Relaxed surfaces of Sm3Co2Ge4 (C2/m)

Miller indices refer to the conventional cell with roughly a = 10.9 Å, b = 4.2 Å, c = 8.2 Å, beta = 107.7°. A slab's termination, or an adsorbate's site, needn't be the most stable one. Unless it was free, the lattice is the bulk crystal's, which may come from another functional.

A (001) slab (4 Co, 8 Ge and 6 Sm atoms), relaxed in RPBE with the first 8 atoms held:
18
Lattice="5.9114 0 0 -2.8954 7.8878 0 0 0 21.5326" pbc="T T F"
Ge 4.889 0.392 6.384
Ge 0.485 4.336 6.384
Sm 2.008 1.494 7.217
Sm 3.516 5.438 7.217
Ge 4.782 2.693 7.729
Ge 0.379 6.637 7.729
Sm 5.122 0.303 9.537
Sm 0.718 4.247 9.537
Co 3.778 3.078 10.03
Co -0.625 7.021 10.03
Ge 2.032 1.485 10.23
Ge 3.54 5.429 10.23
Co 3.686 0.852 11.807
Co -0.718 4.796 11.807
Ge -0.493 2.45 11.937
Ge 1.015 6.394 11.937
Sm 2.605 3.525 12.548
Sm -1.798 7.469 12.548

A (001) slab with H added as an adsorbate (4 Co, 8 Ge, 1 H and 6 Sm atoms), relaxed in RPBE with the first 8 atoms held:
19
Lattice="5.9114 0 0 -2.8954 7.8878 0 0 0 21.5326" pbc="T T F"
Ge 4.889 0.392 6.384
Ge 0.485 4.336 6.384
Sm 2.008 1.494 7.217
Sm 3.516 5.438 7.217
Ge 4.782 2.693 7.729
Ge 0.379 6.637 7.729
Sm 5.122 0.303 9.537
Sm 0.718 4.247 9.537
Co 3.77 3.067 10.011
Co -0.632 7.034 10.025
Ge 2.029 1.487 10.22
Ge 3.519 5.431 10.255
Co -0.717 4.797 11.787
Co 3.589 0.889 11.921
Ge -0.538 2.453 11.871
Ge 0.996 6.416 11.88
Sm 2.533 3.537 12.553
Sm -1.835 7.495 12.553
H 2.702 1.233 13.241

A (001) slab with CH3 added as an adsorbate (1 C, 4 Co, 8 Ge, 3 H and 6 Sm atoms), relaxed in RPBE with the first 8 atoms held:
22
Lattice="5.9114 0 0 -2.8954 7.8878 0 0 0 21.5326" pbc="T T F"
Ge 4.889 0.392 6.384
Ge 0.485 4.336 6.384
Sm 2.008 1.494 7.217
Sm 3.516 5.438 7.217
Ge 4.782 2.693 7.729
Ge 0.379 6.637 7.729
Sm 5.122 0.303 9.537
Sm 0.718 4.247 9.537
Co 3.776 3.064 10.002
Co -0.624 7.031 10.015
Ge 2.029 1.486 10.234
Ge 3.526 5.427 10.253
Ge -0.56 2.458 11.841
Co -0.721 4.801 11.798
Ge 0.995 6.423 11.851
Co 3.543 0.906 11.975
Sm 2.501 3.546 12.556
Sm -1.849 7.489 12.555
C 2.773 1.202 13.929
H 1.729 1.598 14.127
H 2.817 0.268 14.528
H 3.427 1.875 14.523

A (001) slab with CH3 added as an adsorbate (1 C, 4 Co, 8 Ge, 3 H and 6 Sm atoms), relaxed in RPBE with the first 12 atoms held:
22
Lattice="5.9114 0 0 -2.8954 7.8878 0 0 0 21.5326" pbc="T T F"
Sm 2.631 3.514 6.474
Sm -1.772 7.458 6.474
Ge -0.46 2.436 7.079
Ge 1.048 6.38 7.079
Co 3.717 0.839 7.209
Co -0.686 4.783 7.209
Ge 2.067 1.47 8.784
Ge 3.575 5.414 8.784
Co 3.818 3.061 8.986
Co -0.586 7.005 8.986
Sm 5.122 0.303 9.496
Sm 0.718 4.247 9.496
Ge 4.793 2.712 11.34
Ge 0.326 6.627 11.326
Sm 2.056 1.53 11.714
Sm 3.53 5.37 11.783
Ge 5.059 0.318 12.526
Ge 0.568 4.317 12.636
C 4.279 0.63 14.382
H 3.27 1.077 14.385
H 4.946 1.309 14.927
H 1.326 7.55 14.898
